Relaxed surfaces of SrKRh4As4 (Cmmm)

Miller indices refer to the conventional cell with roughly a = 5.7 Å, b = 12.8 Å, c = 5.7 Å. A slab's termination, or an adsorbate's site, needn't be the most stable one. Unless it was free, the lattice is the bulk crystal's, which may come from another functional.

A (010) slab with C added as an adsorbate (16 As, 1 C, 4 K, 16 Rh and 4 Sr atoms), relaxed in RPBE with the first 26 atoms held:
41
Lattice="5.7903 0 0 0 11.5807 0 0 0 28.4098" pbc="T T F"
K 2.895 8.461 6.536
Sr 0 0.103 7.094
As 2.895 0.011 8.298
As 0 8.696 8.291
As 0 2.938 8.385
As 2.895 5.755 8.408
Rh 1.441 7.252 9.728
Rh 4.349 7.252 9.728
Rh 1.454 10.13 9.723
Rh 4.336 10.13 9.723
Rh 1.46 1.463 9.753
Rh 4.33 1.463 9.753
Rh 1.446 4.345 9.788
Rh 4.345 4.345 9.788
As 0 0.002 11.09
As 0 5.817 11.125
As 2.895 8.67 11.127
As 2.895 2.912 11.174
Sr 0 2.861 12.955
K 2.895 5.817 12.955
Sr 0 8.728 12.955
K 2.895 11.562 12.955
As 2.895 2.912 14.736
As 0 0.002 14.82
As 0 5.817 14.785
As 2.895 8.67 14.783
Rh 1.45 4.337 16.109
Rh 4.341 4.337 16.108
Rh 1.509 1.404 16.172
Rh 4.281 1.402 16.173
Rh 1.448 7.258 16.17
Rh 4.343 7.259 16.172
Rh 1.509 10.2 16.215
Rh 4.284 10.197 16.214
C 2.894 0.012 17.123
As 0 2.925 17.459
As 2.894 5.743 17.495
As 0.001 8.706 17.537
Sr 5.784 0.132 18.835
As 2.889 0.031 19.132
K 2.9 8.35 19.421

A (010) slab (16 As, 4 K, 16 Rh and 4 Sr atoms), relaxed in RPBE with the first 26 atoms held:
40
Lattice="5.7903 0 0 0 11.5807 0 0 0 28.4098" pbc="T T F"
K 2.895 8.461 6.536
Sr 0 0.103 7.094
As 2.895 0.011 8.298
As 0 8.696 8.291
As 0 2.938 8.385
As 2.895 5.755 8.408
Rh 1.441 7.252 9.728
Rh 4.349 7.252 9.728
Rh 1.454 10.13 9.723
Rh 4.336 10.13 9.723
Rh 1.46 1.463 9.753
Rh 4.33 1.463 9.753
Rh 1.446 4.345 9.788
Rh 4.345 4.345 9.788
As 0 0.002 11.09
As 0 5.817 11.125
As 2.895 8.67 11.127
As 2.895 2.912 11.174
Sr 0 2.861 12.955
K 2.895 5.817 12.955
Sr 0 8.728 12.955
K 2.895 11.562 12.955
As 2.895 2.912 14.736
As 0 0.002 14.82
As 0 5.817 14.785
As 2.895 8.67 14.783
Rh 1.446 4.346 16.121
Rh 4.345 4.346 16.121
Rh 1.46 1.463 16.156
Rh 4.331 1.463 16.156
Rh 1.44 7.252 16.181
Rh 4.35 7.252 16.181
Rh 1.454 10.13 16.186
Rh 4.337 10.13 16.186
As 0 2.939 17.526
As 2.895 5.755 17.501
As 2.895 0.012 17.611
As 0 8.696 17.622
Sr 0 0.103 18.816
K 2.895 8.462 19.376

A (010) slab with CH3 added as an adsorbate (16 As, 1 C, 3 H, 4 K, 16 Rh and 4 Sr atoms), relaxed in RPBE with the first 26 atoms held:
44
Lattice="5.7903 0 0 0 11.5807 0 0 0 28.4098" pbc="T T F"
K 2.895 8.461 6.536
Sr 0 0.103 7.094
As 2.895 0.011 8.298
As 0 8.696 8.291
As 0 2.938 8.385
As 2.895 5.755 8.408
Rh 1.441 7.252 9.728
Rh 4.349 7.252 9.728
Rh 1.454 10.13 9.723
Rh 4.336 10.13 9.723
Rh 1.46 1.463 9.753
Rh 4.33 1.463 9.753
Rh 1.446 4.345 9.788
Rh 4.345 4.345 9.788
As 0 0.002 11.09
As 0 5.817 11.125
As 2.895 8.67 11.127
As 2.895 2.912 11.174
Sr 0 2.861 12.955
K 2.895 5.817 12.955
Sr 0 8.728 12.955
K 2.895 11.562 12.955
As 2.895 2.912 14.736
As 0 0.002 14.82
As 0 5.817 14.785
As 2.895 8.67 14.783
Rh 1.448 1.472 16.146
Rh 1.448 4.348 16.129
Rh 4.342 4.348 16.127
Rh 4.331 1.468 16.152
Rh 1.456 7.24 16.168
Rh 4.347 7.244 16.174
Rh 1.454 10.13 16.178
Rh 4.338 10.13 16.188
As 5.786 2.94 17.527
As 2.899 5.757 17.522
As 2.876 0.032 17.569
As 0.021 8.665 17.564
Sr 5.723 0.051 18.993
K 3.066 8.587 19.565
C 5.014 10.317 21.223
H 5.255 9.245 21.386
H 3.986 10.459 21.623
H 5.648 10.84 21.973
